Relaxed point defects in SiC2N4 (Pn-3m)

Each is one defect in a periodic cell, named by the atoms that it adds and removes. Nearby atoms may have rearranged, and its site needn't be the most stable one. Unless it was free, the lattice is the bulk crystal's, which may come from another functional.

One interstitial Se atom (C16N32SeSi8, charge -2), loosely relaxed in r2SCAN:
57
Lattice="6.6413 -6.6413 -6.6413 6.6413 6.6413 -6.6413 6.6413 -6.6413 6.6413" pbc="T T T"
N 12.544 -2.592 -9.309
N 10.622 -0.609 -9.343
Si 11.523 -1.605 -8.365
N 10.526 -2.583 -7.415
N 12.523 -0.671 -7.35
C 9.889 -3.318 -6.701
C 16.415 -3.343 -6.612
C 13.237 -0.022 -6.627
C 19.653 -6.53 -6.532
N 14.635 -6.343 -6.349
N 9.184 -4.029 -6.024
N 15.624 -3.961 -5.972
N 7.308 0.735 -6.02
N 7.199 -5.901 -5.92
N 9.267 2.675 -5.931
Si 8.259 -4.976 -4.99
Se 12.337 -4.991 -4.97
Si 14.554 -4.975 -4.968
Si 8.291 1.661 -5.002
N 9.26 0.639 -4.073
N 9.16 -6.018 -4.025
N 15.637 -5.981 -3.971
N 7.356 -3.957 -3.99
N 7.313 2.596 -3.987
N 14.628 -3.605 -3.592
C 6.464 -3.384 -3.408
C 9.963 -0.087 -3.403
C 13.234 -9.944 -3.331
C 9.865 -6.689 -3.308
C 16.431 -6.609 -3.344
C 6.607 3.323 -3.323
C 3.338 0.078 -3.234
C 13.81 -2.977 -2.983
N 5.557 -2.821 -2.84
N 10.668 -0.828 -2.767
N 12.518 -9.296 -2.608
N 10.502 -7.395 -2.566
N 4.056 -0.547 -2.494
N 13.03 -2.285 -2.316
Si 5.057 -1.669 -1.679
Si 11.504 -8.362 -1.607
Si 11.672 -1.645 -1.649
N 6.398 -1.001 -1.006
N 10.683 -2.782 -0.842
N 12.509 -7.36 -0.664
N 10.604 -9.353 -0.627
N 4.057 -2.495 -0.567
N 12.146 -0.493 -0.479
C 7.178 -0.321 -0.326
C 9.969 -3.402 -0.094
C 13.229 -6.634 -0.026
C 3.339 -3.237 0.055
N 9.258 -4.058 0.637
N 7.309 -6.007 0.741
Si 8.289 -4.982 1.662
N 7.31 -3.957 2.586
N 9.265 -5.904 2.683

One interstitial Se atom (C16N32SeSi8), loosely relaxed in r2SCAN:
57
Lattice="6.6413 -6.6413 -6.6413 6.6413 6.6413 -6.6413 6.6413 -6.6413 6.6413" pbc="T T T"
C 9.935 -0.036 -9.932
N 12.679 -2.635 -9.431
N 10.649 -0.774 -9.296
Si 11.688 -1.746 -8.389
N 10.791 -2.812 -7.434
N 12.644 -0.771 -7.4
C 10.063 -3.387 -6.661
C 13.323 -0.089 -6.671
C 13.299 -6.535 -6.609
N 7.385 0.757 -6.131
N 9.583 2.408 -6.114
N 7.442 -5.972 -5.986
N 9.344 -3.965 -5.881
N 13.877 -5.8 -5.846
N 15.907 -3.935 -5.806
Si 8.391 1.656 -5.13
Si 8.311 -4.918 -4.959
Si 14.906 -4.902 -4.852
N 7.511 2.818 -4.291
N 7.181 -3.908 -4.206
N 9.2 0.656 -4.051
N 15.852 -5.948 -3.924
N 9.137 -5.762 -3.76
N 13.984 -3.924 -3.832
C 6.772 3.403 -3.533
C 9.889 -0.053 -3.36
C 3.508 -0.041 -3.444
C 6.619 -3.362 -3.289
C 9.861 -6.577 -3.235
C 13.351 -3.183 -3.12
N 4.353 -0.734 -2.916
N 12.518 -9.315 -2.671
N 10.567 -7.374 -2.667
N 10.552 -0.789 -2.672
N 6.034 -2.837 -2.367
N 12.736 -2.438 -2.394
Si 11.571 -8.319 -1.695
Si 5.106 -1.603 -1.691
Si 11.558 -1.564 -1.567
N 12.576 -7.311 -0.788
N 10.645 -9.265 -0.65
N 3.917 -2.353 -0.687
N 6.083 -0.625 -0.741
N 10.654 -2.593 -0.59
N 12.269 -0.365 -0.585
C 13.301 -6.604 -0.134
C 3.394 -3.281 -0.054
Se 2.428 -0.922 -0.071
C 13.179 -13.147 0.025
C 9.952 -9.922 0.088
C 9.931 -3.305 0.065
N 7.362 -6.051 0.7
N 9.21 -4.015 0.721
Si 8.301 -5.056 1.686
N 9.345 -5.997 2.619
N 7.303 -4.148 2.696
C 6.593 -3.406 3.332

One interstitial Se atom (C16N32SeSi8, charge +2), loosely relaxed in r2SCAN:
57
Lattice="6.6413 -6.6413 -6.6413 6.6413 6.6413 -6.6413 6.6413 -6.6413 6.6413" pbc="T T T"
N 12.55 -2.486 -9.471
N 10.268 -0.872 -9.262
Si 11.571 -1.591 -8.46
N 12.396 -0.503 -7.502
N 10.846 -2.788 -7.326
C 13.13 0.145 -6.777
C 6.871 -6.529 -6.61
C 16.519 -3.64 -6.569
C 10.513 -3.593 -6.531
C 6.64 -0.057 -6.537
N 15.68 -4.38 -6.089
N 9.363 2.672 -6.136
N 7.722 -5.886 -6.011
N 7.398 0.703 -5.984
N 13.219 -5.67 -5.818
N 10.164 -4.486 -5.688
Si 8.382 1.752 -5.086
Si 8.58 -5.015 -4.9
Si 14.69 -5.004 -4.905
Se 11.514 -5.699 -4.807
N 7.805 -3.67 -4.302
N 7.4 2.82 -4.191
N 15.4 -6.296 -4.081
N 9.347 0.864 -4.02
N 14.008 -3.874 -3.897
N 9.345 -5.933 -3.694
C 6.975 -3.121 -3.598
C 6.655 3.476 -3.51
C 16.177 -6.883 -3.352
C 13.165 -9.966 -3.272
C 10.024 0.2 -3.269
C 13.295 -3.179 -3.196
C 9.776 -6.76 -2.887
N 6.172 -2.54 -2.915
N 4.056 -0.722 -2.88
N 12.463 -9.256 -2.579
N 12.602 -2.482 -2.506
N 10.701 -0.456 -2.509
N 10.333 -7.521 -2.158
Si 5.04 -1.714 -1.975
Si 11.638 -1.465 -1.537
Si 11.564 -8.478 -1.387
N 6.049 -0.631 -0.97
N 4.229 -2.733 -0.934
N 12.689 -0.519 -0.568
N 10.661 -2.401 -0.532
N 10.728 -9.587 -0.419
N 12.522 -7.467 -0.449
C 3.464 -3.348 -0.21
C 6.372 0.124 -0.126
C 9.915 -3.14 0.071
N 7.208 -5.839 0.571
N 9.163 -3.867 0.679
Si 8.195 -4.904 1.6
N 9.173 -5.96 2.511
N 7.22 -4.011 2.662
C 9.932 -6.658 3.131

One interstitial Se atom (C16N32SeSi8, charge -1, atomic moments summing to 0.6 μB), loosely relaxed in r2SCAN:
57
Lattice="6.6413 -6.6413 -6.6413 6.6413 6.6413 -6.6413 6.6413 -6.6413 6.6413" pbc="T T T"
N 12.551 -2.61 -9.293
N 10.642 -0.62 -9.332
Si 11.55 -1.62 -8.349
N 10.532 -2.588 -7.41
N 12.533 -0.687 -7.333
C 9.88 -3.315 -6.703
C 16.456 -3.336 -6.621
C 13.245 -0.027 -6.618
C 19.648 -6.525 -6.529
N 14.518 -6.289 -6.293
N 9.205 -4.041 -6.012
N 15.67 -3.961 -5.971
N 7.314 0.741 -6.025
N 7.206 -5.906 -5.925
N 9.267 2.677 -5.927
Si 8.253 -4.977 -4.99
Se 12.417 -4.982 -4.957
Si 14.68 -4.977 -4.97
Si 8.291 1.661 -5.002
N 9.259 0.637 -4.078
N 9.183 -6.004 -4.037
N 15.68 -5.981 -3.968
N 7.356 -3.957 -3.991
N 7.319 2.588 -3.981
N 14.506 -3.661 -3.646
C 6.461 -3.388 -3.413
C 9.96 -0.087 -3.409
C 13.242 -9.938 -3.342
C 9.858 -6.691 -3.307
C 16.469 -6.618 -3.334
C 6.613 3.312 -3.317
C 3.336 0.083 -3.236
C 13.727 -3.003 -3.008
N 5.549 -2.827 -2.848
N 10.664 -0.833 -2.773
N 12.527 -9.281 -2.627
N 10.507 -7.392 -2.571
N 4.052 -0.543 -2.492
N 12.997 -2.293 -2.321
Si 5.025 -1.686 -1.697
Si 11.531 -8.346 -1.624
Si 11.64 -1.625 -1.63
N 6.361 -0.99 -0.995
N 10.679 -2.787 -0.848
N 12.517 -7.343 -0.681
N 10.625 -9.344 -0.637
N 4.052 -2.491 -0.563
N 12.13 -0.481 -0.47
C 7.096 -0.295 -0.299
C 9.967 -3.407 -0.096
C 13.236 -6.625 -0.031
C 3.337 -3.238 0.06
N 9.258 -4.061 0.634
N 7.316 -6.012 0.747
Si 8.29 -4.981 1.661
N 7.318 -3.951 2.578
N 9.265 -5.901 2.683

One interstitial Se atom (C16N32SeSi8, charge +1, atomic moments summing to 0.6 μB), loosely relaxed in r2SCAN:
57
Lattice="6.6413 -6.6413 -6.6413 6.6413 6.6413 -6.6413 6.6413 -6.6413 6.6413" pbc="T T T"
C 10.012 -0.004 -9.962
N 12.662 -2.753 -9.413
N 10.754 -0.758 -9.378
Si 11.723 -1.747 -8.415
N 12.738 -0.794 -7.466
N 10.753 -2.725 -7.43
C 13.389 -0.123 -6.701
C 13.349 -6.571 -6.573
C 16.526 -3.25 -6.587
C 9.984 -3.197 -6.634
N 7.414 0.68 -6.192
N 7.414 -5.722 -6.138
N 9.487 2.461 -6.143
N 13.906 -5.827 -5.811
N 15.863 -3.888 -5.806
N 9.206 -3.652 -5.818
Si 8.359 1.551 -5.132
Si 8.296 -4.799 -5.001
Si 14.923 -4.887 -4.828
N 7.495 2.696 -4.273
N 9.287 -5.878 -4.159
N 9.307 0.579 -4.168
N 15.914 -5.891 -3.906
N 7.232 -4.032 -3.947
N 13.962 -3.941 -3.807
C 6.753 3.29 -3.515
C 9.924 -6.585 -3.403
C 9.936 -0.1 -3.391
C 3.518 -0.039 -3.399
C 6.565 -3.477 -3.118
C 13.341 -3.202 -3.085
N 12.425 -9.345 -2.75
N 4.356 -0.72 -2.837
N 10.561 -7.315 -2.693
N 10.554 -0.798 -2.631
N 5.871 -2.972 -2.258
N 12.747 -2.458 -2.333
Si 11.529 -8.336 -1.741
Si 5.129 -1.601 -1.646
Si 11.558 -1.578 -1.526
N 12.566 -7.368 -0.825
N 10.547 -9.244 -0.721
N 6.152 -0.685 -0.703
N 3.828 -2.205 -0.559
N 12.31 -0.366 -0.578
N 10.65 -2.562 -0.516
C 13.305 -6.67 -0.183
C 13.144 -12.997 -0.018
C 3.361 -3.264 -0.034
Se 2.565 -0.805 -0.025
C 9.936 -3.299 0.122
N 7.409 -6.097 0.7
N 9.224 -4.028 0.765
Si 8.3 -5.079 1.701
N 9.345 -6.013 2.665
N 7.264 -4.2 2.703
C 6.535 -3.444 3.299
